Relaxed structures: amorphous Si oxynitride with 45% N

A learned potential made each cell by melting and quenching, and DFT then relaxed it at 0 K.

A cell of the glass, with its volume free (N28O34Si38), relaxed in r2SCAN+rVV10:
100
Lattice="11.0363 0 0 0 11.0363 0 0 0 11.0363" pbc="T T T"
Si 10.03 4.639 0.078
N 2.462 8.286 0.125
Si 6.683 7.533 0.245
Si 7.866 10.353 0.212
O 4.908 0.333 0.273
O 2.857 5.814 0.335
O 2.431 1.004 0.37
O 9.094 3.33 0.443
N 6.295 2.941 0.513
O 10.954 0.622 0.569
O 10.983 8.98 0.92
N 6.706 9.147 1.012
O 6.619 6.192 1.2
Si 3.705 0.698 1.289
O 2.44 3.624 1.326
O 9.995 5.667 1.341
Si 10.523 10.424 1.532
O 8.914 10.466 1.463
Si 3.1 8.642 1.708
O 3.394 10.255 1.91
N 4.523 7.73 1.973
Si 5.831 3.022 2.109
N 4.302 2.081 2.198
Si 5.494 6.26 2.381
Si 3.532 3.613 2.507
Si 5.825 8.785 2.54
N 5.006 4.56 2.55
Si 10.174 5.819 2.984
O 2.18 8.268 2.97
N 0.382 10.347 2.967
O 7.043 2.458 3.099
O 1.015 1.974 3.26
O 0.069 4.508 3.294
N 6.39 7.392 3.445
N 10.795 7.335 3.459
Si 0.762 8.733 3.55
O 5.355 9.961 3.611
O 2.665 3.945 3.813
Si 1.107 3.468 3.917
Si 1.122 0.502 3.952
N 8.777 5.735 4.059
Si 6.904 1.358 4.294
Si 7.729 7.162 4.408
N 2.684 0.012 4.567
Si 4.442 10.892 4.635
N 5.283 1.403 4.726
N 8.024 0.347 4.807
N 8.725 8.569 4.781
Si 10.258 7.774 5.065
O 0.258 0.58 5.337
N 0.469 8.905 5.276
O 0.926 3.396 5.503
Si 8.367 10.034 5.729
Si 8.883 5.609 5.848
N 7.449 6.545 5.995
O 10.245 6.503 6.107
Si 0.207 10.276 6.295
Si 2.719 0.239 6.355
Si 4.737 1.595 6.372
N 4.393 10.879 6.414
N 3.021 1.933 6.665
Si 2.027 3.327 6.681
O 8.855 4.412 6.945
O 3.082 4.551 6.897
O 5.807 2.628 7.014
N 7.338 9.473 7.011
N 9.709 10.212 6.994
Si 7.292 7.749 7.186
O 1.57 10.501 7.186
O 5.828 7.472 7.77
O 1.032 3.664 7.9
N 8.7 7.746 8.202
Si 8.667 9.492 8.18
Si 3.477 4.893 8.432
Si 5.94 3.292 8.519
Si 8.901 4.067 8.539
N 5.215 4.825 8.536
N 3.371 6.549 8.844
Si 5.131 6.532 8.818
O 9.906 2.83 8.859
Si 0.426 3.034 9.217
N 7.504 3.341 9.171
O 5.162 2.073 9.332
O 1.038 1.565 9.36
O 2.932 3.903 9.629
N 9.403 5.329 9.624
Si 9.334 7.034 9.59
O 10.888 7.615 9.846
O 8.557 9.893 9.779
O 1.066 10.084 9.885
N 5.235 7.269 10.351
Si 3.476 7.06 10.493
Si 1.147 0.525 10.555
N 0.543 4.077 10.607
Si 0.835 8.658 10.644
N 7.432 0.92 10.742
Si 5.805 1.484 10.695
O 8.188 7.421 10.698
Si 7.821 2.653 10.769
Si 2.174 4.395 10.993

A cell of the glass, with its volume free (N28O34Si38), relaxed in r2SCAN+rVV10:
100
Lattice="10.8145 0 0 0 10.8145 0 0 0 10.8145" pbc="T T T"
Si 6.923 6.262 0.234
Si 4.615 5.192 0.326
N 7.111 8.098 0.478
O 8.891 10.118 0.481
Si 2.278 5.604 0.638
O 6.828 2.142 0.94
Si 8.488 2.59 0.87
O 0.074 8.653 1.117
O 3.433 4.446 1.176
N 2.501 9.769 1.242
N 4.838 0.445 1.357
N 5.626 6.151 1.357
Si 7.944 9.218 1.461
O 8.572 4.05 1.571
N 2.019 6.875 1.599
Si 1.498 8.386 1.818
Si 6.309 0.951 2.038
O 9.19 1.616 1.982
Si 3.918 9.987 2.152
O 7.112 10.394 2.184
O 4.622 8.523 2.412
O 8.691 8.489 2.696
Si 5.129 6.993 2.767
Si 8.576 4.427 3.174
O 8.997 5.986 3.165
O 6.628 1.742 3.387
N 0.57 1.161 3.513
N 1.199 8.933 3.483
Si 9.75 1.676 3.561
O 4.155 5.959 3.618
Si 8.171 7.307 3.654
N 3.463 10.537 3.747
O 7.067 4.344 3.768
N 6.475 7.14 3.77
Si 1.646 10.517 3.924
N 9.5 3.328 4.119
O 1.414 6.167 4.074
O 2.753 2.398 4.562
Si 2.934 5.952 4.679
Si 1.322 7.703 4.656
N 8.837 0.789 4.903
Si 7.079 1.207 4.882
Si 1.264 1.873 4.942
O 4.895 3.569 5.099
Si 4.525 10.463 5.103
Si 6.427 3.998 5.218
N 2.91 7.571 5.311
N 6.08 10.781 5.287
N 8.247 7.457 5.354
Si 6.586 6.957 5.483
N 1.493 0.26 5.56
O 7.012 2.577 5.767
Si 3.528 3.151 5.777
O 0.18 7.86 5.764
Si 9.835 3.711 5.856
N 2.747 4.706 5.889
O 10.617 5.196 5.902
O 6.48 5.408 6.045
N 0.58 2.902 6.063
O 5.46 7.845 6.232
Si 9.362 0.194 6.435
Si 9.513 7.846 6.368
Si 1.159 4.511 6.526
Si 3.879 8.168 6.532
N 3.742 9.911 6.557
O 9.355 9.459 6.7
Si 2.592 0.343 6.852
N 3.471 1.914 7.094
N 8.895 3.597 7.211
O 9.335 6.926 7.681
O 3.458 7.348 7.831
N 9.581 0.938 7.93
O 1.527 0.382 8.043
O 1.19 4.741 8.125
Si 9.285 2.664 8.489
O 7.368 8.308 8.688
Si 0.243 0.888 8.889
Si 3.67 1.958 8.864
Si 8.714 7.426 9.07
N 0.062 2.552 9.284
Si 1.227 3.789 9.442
Si 3.5 7.536 9.424
O 2.698 3.079 9.463
N 5.258 2.07 9.605
O 9.864 8.398 9.614
N 3.434 0.404 9.726
O 4.936 8.219 9.749
O 2.343 8.655 9.687
N 8.249 2.734 9.947
Si 6.407 8.812 9.897
O 6.234 10.419 9.984
Si 6.528 3.07 10.104
O 8.248 6.184 10.059
N 3.45 6.057 10.201
N 0.552 10.653 10.211
N 6.092 4.681 10.345
Si 4.978 0.548 10.436
Si 2.224 10.137 10.381
Si 10.268 9.478 10.735
O 1.066 4.713 10.765

A cell of the glass, with its volume free (N28O34Si38), relaxed in r2SCAN+rVV10:
100
Lattice="11.1438 0 0 0 11.1438 0 0 0 11.1438" pbc="T T T"
Si 5.256 2.993 0.012
Si 6.508 6.65 0.11
O 6.752 8.237 0.062
Si 1.902 8.202 0.17
Si 8.259 8.81 0.22
O 2.659 6.745 0.369
O 3.855 2.484 0.67
O 3.05 9.284 0.683
O 10.895 5.553 0.899
Si 8.323 11.104 0.983
Si 11.032 3.952 1.127
N 5.201 6.063 1.068
Si 10.37 7.062 1.149
N 9.625 1.077 1.201
O 7.574 5.892 1.16
N 6.314 3.407 1.325
N 0.559 8.139 1.291
O 6.923 0.715 1.405
Si 3.619 6.333 1.654
N 1.208 3.136 1.805
Si 2.902 3.076 1.836
N 8.343 9.577 1.769
Si 6.378 5.032 1.908
O 9.895 3.559 2.228
Si 6.75 2.029 2.349
Si 3.264 9.411 2.309
N 3.316 4.743 2.408
O 9.643 7.37 2.602
Si 9.646 2.008 2.663
O 1.773 9.905 2.788
N 3.401 7.674 2.854
Si 0.613 8.795 2.89
Si 8.987 8.805 3.084
N 2.802 1.911 3.16
O 8.132 2.065 3.236
N 4.282 10.503 3.157
O 10.424 9.716 3.389
N 5.533 2.049 3.542
Si 1.157 2.456 3.463
N 6.378 4.891 3.589
Si 4.133 1.025 3.784
N 10.896 1.433 3.755
Si 2.904 4.603 4.066
N 0.889 7.796 4.243
O 7.958 8.512 4.23
Si 5.616 3.525 4.444
N 1.337 3.856 4.421
Si 2.621 7.535 4.435
Si 10.823 11.105 4.735
Si 4.384 9.961 4.826
N 4.037 3.728 5.006
Si 7.13 5.322 5.097
N 2.583 5.956 5.066
O 5.711 9.161 5.126
O 1.202 10.811 5.246
O 8.725 5.267 5.337
N 3.132 8.945 5.347
N 4.179 0.428 5.447
Si 7.028 8.38 5.557
O 6.55 3.917 5.745
O 6.693 6.776 5.717
Si 1.319 4.869 5.806
Si 0.181 7.465 5.787
N 9.688 10.636 5.76
N 9.679 7.746 6.151
O 6.72 0.951 6.251
N 0.023 5.784 6.273
Si 1.907 9.73 6.282
Si 9.496 6.077 6.521
Si 3.705 3.752 6.683
Si 5.128 0.981 6.798
Si 9.386 9.351 6.769
O 2.113 4.003 6.95
N 1.071 8.347 6.898
N 7.632 9.265 6.887
Si 7.1 10.856 7.294
N 4.538 2.443 7.484
O 4.527 4.891 7.549
O 1.872 10.363 7.828
O 5.52 10.902 7.871
O 8.834 5.812 7.987
O 8.34 0.217 8.202
Si 5.292 3.738 8.422
N 6.986 3.76 8.412
Si 0.798 9.176 8.393
N 10.232 9.504 8.354
Si 7.784 5.168 9.029
Si 9.444 10.737 9.236
O 6.748 6.225 9.693
O 10.718 0.498 9.843
Si 7.599 2.898 9.769
O 1.349 8.533 9.813
O 8.759 1.853 9.971
O 4.779 4.006 9.979
O 6.274 2.045 10.289
O 8.39 4.287 10.284
N 8.496 10.295 10.593
Si 10.141 1.683 10.798
O 10.865 3.117 10.871
O 9.352 7.61 11.13

A cell of the glass, with its volume free (N28O34Si38), relaxed in r2SCAN+rVV10:
100
Lattice="10.639 0 0 0 10.639 0 0 0 10.639" pbc="T T T"
O 10.51 3.957 0.07
O 3.097 6.48 0.209
O 1.839 8.721 0.154
O 7.831 8.912 0.319
N 6.825 0.941 0.503
Si 8.254 10.476 0.511
Si 0.565 2.567 0.585
O 5.853 4.031 0.884
Si 5.225 0.683 1.133
O 8.377 3.148 1.135
Si 2.34 7.544 1.179
O 2.628 0.516 1.419
O 5.256 9.796 1.653
O 1.047 6.756 1.794
Si 7.753 1.917 1.936
N 8.837 0.532 1.957
O 4.678 1.742 2.191
N 0.327 2.268 2.33
Si 6.181 4.212 2.515
N 3.289 8.131 2.503
N 6.908 5.677 2.643
Si 10.236 0.779 2.931
Si 3.274 1.179 2.854
Si 4.507 9.223 2.96
O 0.695 10.212 3.13
N 6.996 2.607 3.286
Si 0.467 6.388 3.268
O 4.815 4.035 3.429
O 0.712 4.779 3.522
O 9.579 6.759 3.61
Si 1.011 3.171 3.714
N 2.576 2.409 3.826
O 3.069 5.849 3.758
N 3.88 10.534 3.894
Si 2.812 7.414 3.999
O 5.588 8.568 3.997
Si 7.113 5.978 4.233
N 1.199 7.696 4.26
O 9.685 0.958 4.48
Si 4.23 5.034 4.547
Si 0.679 9.323 4.544
O 8.188 4.848 4.781
O 9.712 9.135 4.792
Si 6.553 2.094 4.983
N 5.532 5.987 5.047
Si 9.266 7.611 4.983
O 6.553 0.389 5.12
N 7.642 7.359 5.245
Si 4.879 0.295 5.316
N 4.865 2.014 5.341
N 0.564 2.724 5.326
Si 5.227 7.635 5.303
O 3.6 7.852 5.331
Si 3.311 2.621 5.44
Si 0.082 1.097 5.767
N 3.363 4.275 5.86
N 1.225 10.385 5.864
Si 8.247 4.414 6.301
O 10.029 7.17 6.348
N 7.322 2.969 6.37
O 2.686 1.76 6.7
N 4.145 10.191 6.787
Si 0.261 3.2 6.929
O 9.755 4.302 6.87
O 1.663 6.183 6.922
Si 7.246 7.199 6.945
N 5.738 7.972 6.883
Si 2.529 0.194 7.092
Si 2.579 4.893 7.267
N 10.325 1.586 7.398
N 7.677 5.598 7.393
Si 0.407 6.956 7.57
O 1.496 3.786 7.797
Si 4.875 9.018 7.888
Si 7.045 2.867 8.1
O 6.271 1.459 8.175
O 0.971 8.317 8.263
N 8.059 7.783 8.379
O 3.556 5.367 8.463
O 10.205 6.171 8.737
Si 8.571 6.169 8.778
N 3.674 8.16 8.821
Si 9.53 1.342 8.933
O 6.073 3.874 8.931
N 2.249 10.631 8.891
N 6.079 9.657 8.975
N 8.521 2.769 9.055
Si 2.153 8.926 9.205
Si 7.683 9.115 9.291
N 8.695 10.551 9.422
Si 5.894 0.63 9.463
Si 3.967 6.57 9.479
O 5.513 6.266 9.891
N 8.037 5.281 10.149
Si 6.322 4.887 10.203
N 4.452 0.936 10.267
O 10.453 1.426 10.314
Si 2.764 0.953 10.388
Si 8.902 3.83 10.399
O 2.075 2.434 10.582

A cell of the glass, with its volume free (N28O34Si38), relaxed in r2SCAN+rVV10:
100
Lattice="10.6671 0 0 0 10.6671 0 0 0 10.6671" pbc="T T T"
Si 7.437 0.134 0.178
N 6.038 9.928 0.249
Si 0.632 1.851 0.426
N 9.108 8.159 0.378
N 7.337 3.977 0.662
O 9.772 5.253 0.732
O 0.378 0.275 0.931
N 2.924 5.934 0.96
N 4.086 0.417 1.068
N 9.777 2.54 1.082
Si 2.844 7.617 1.153
Si 5.692 4.267 1.277
O 4.295 8.285 1.29
Si 8.911 4.049 1.407
Si 4.97 9.7 1.585
N 8.403 10.63 1.616
N 1.898 1.992 1.718
Si 9.029 9.001 1.891
Si 3.589 1.768 1.984
N 4.639 3.161 2.14
Si 9.176 1.367 2.251
O 6.006 5.469 2.342
Si 1.067 0.616 2.417
Si 2.264 5.689 2.614
N 2.103 7.481 2.695
N 0.812 5.001 2.814
O 7.957 8.223 2.836
O 10.397 8.944 2.782
O 7.999 2.175 3.009
N 8.672 4.724 3.025
O 1.91 10.113 3.114
O 5.258 9.784 3.202
O 10.399 1.02 3.3
O 3.737 1.201 3.55
Si 7.069 5.128 3.523
Si 1.21 8.66 3.473
O 3.493 5.064 3.596
Si 4.528 3.826 3.825
Si 10.194 5.268 3.761
O 9.718 6.817 4.249
Si 4.872 0.295 4.265
N 6.247 3.849 4.305
Si 8.263 7.529 4.265
Si 7.287 2.473 4.449
N 6.983 6.452 4.572
N 6.31 1.111 4.715
O 1.298 8.555 5.109
O 3.978 3.07 5.207
N 10.504 4.572 5.309
O 8.044 8.555 5.485
N 8.46 2.599 5.728
Si 6.003 6.484 5.946
N 4.606 10.55 6.019
Si 10.005 3.264 6.211
N 4.432 6.659 6.193
Si 6.158 0.662 6.34
Si 1.046 9.125 6.604
O 10.158 9.592 6.6
N 7.718 0.087 6.85
N 10.49 1.658 6.807
Si 4.26 2.946 6.785
Si 0.276 5.367 6.789
Si 8.585 9.293 6.791
O 1.866 5.655 6.879
Si 8.78 1.424 6.966
O 9.774 6.472 7.125
N 1.904 10.507 7.143
O 7.025 6.345 7.17
N 5.704 2.027 7.314
Si 3.454 5.875 7.303
Si 3.555 0.196 7.357
O 4.15 4.368 7.487
N 2.953 2.009 7.571
O 10.468 4.045 7.646
Si 1.206 1.32 7.739
O 1.526 8.045 7.745
Si 8.378 6.718 7.965
N 8.421 8.403 8.233
O 8.346 2.099 8.379
Si 6.784 2.418 8.605
O 6.71 4 8.616
O 4.325 10.51 8.763
O 3.462 6.382 8.882
Si 2.814 2.59 9.284
Si 1.098 8.104 9.323
O 0.103 9.401 9.304
N 1.276 1.819 9.459
N 8.172 6.017 9.5
O 0.177 6.784 9.626
Si 9.202 9.11 9.591
O 2.649 4.102 9.739
O 8.534 10.566 9.693
O 4.187 2.095 9.94
Si 6.913 4.913 9.929
O 6.499 1.428 9.983
Si 4.869 0.551 10.198
Si 3.601 5.376 10.182
N 5.252 5.037 10.476
Si 9.485 6.527 10.513
O 2.141 8.346 10.523
